Relaxed surfaces of Ni2TeSnRe2O14 (P3)

Miller indices refer to the conventional cell with roughly a = 5.2 Å, c = 11.4 Å. A slab's termination, or an adsorbate's site, needn't be the most stable one. Unless it was free, the lattice is the bulk crystal's, which may come from another functional.

A (0001) slab (2 Ni, 14 O, 2 Re, 1 Sn and 1 Te atoms), relaxed in r2SCAN+rVV10+U with the first 8 atoms held:
20
Lattice="5.1872 0 0 -2.5936 4.4922 0 0 0 25.9376" pbc="T T F"
O 0.837 1.623 11.904
O -1.607 2.956 11.904
O 0.77 4.406 11.904
Sn 2.594 1.497 12.943
Te 0 2.995 12.994
O -0.847 1.619 14.042
O 1.615 2.949 14.042
O -0.768 4.417 14.042
O 0 2.995 7.291
Re 0 2.995 8.981
O -0.659 1.481 9.545
O 1.641 3.181 9.545
O -0.982 4.323 9.545
Ni 0 0 10.776
Ni 0 0 15.145
O 3.592 0.194 16.38
O 0.966 1.284 16.38
O 3.223 3.014 16.38
Re 2.594 1.497 16.961
O 2.594 1.497 18.653

A (0001) slab (4 Ni, 28 O, 4 Re, 2 Sn and 2 Te atoms), relaxed in r2SCAN+rVV10+U with the first 22 atoms held:
40
Lattice="5.1872 0 0 -2.5936 4.4922 0 0 0 37.3351" pbc="T T F"
Sn 2.594 1.497 12.943
Te 0 2.995 12.994
O -0.847 1.619 14.042
O 1.615 2.949 14.042
O -0.768 4.417 14.042
Ni 0 0 15.14
O 3.605 0.218 16.379
O 0.979 1.261 16.379
O 3.196 3.014 16.379
Re 2.594 1.497 16.975
O 2.594 1.497 18.678
O 0 2.995 18.657
Re 0 2.995 20.36
O -0.631 1.481 20.94
O 1.627 3.206 20.94
O -0.996 4.298 20.94
Ni 0 0 22.179
O 0.837 1.623 23.302
O -1.607 2.956 23.302
O 0.77 4.406 23.302
Sn 2.594 1.497 24.34
Te 0 2.995 24.391
O 0 2.995 7.291
Re 0 2.995 8.981
O -0.659 1.481 9.544
O 1.641 3.181 9.544
O -0.982 4.323 9.544
Ni 0 0 10.775
O 0.836 1.622 11.905
O -1.607 2.957 11.905
O 0.771 4.405 11.905
O -0.847 1.617 25.439
O 1.617 2.95 25.439
O -0.769 4.417 25.439
Ni 0 0 26.543
O 3.592 0.194 27.778
O 0.966 1.285 27.778
O 3.224 3.014 27.778
Re 2.594 1.497 28.359
O 2.594 1.497 30.051
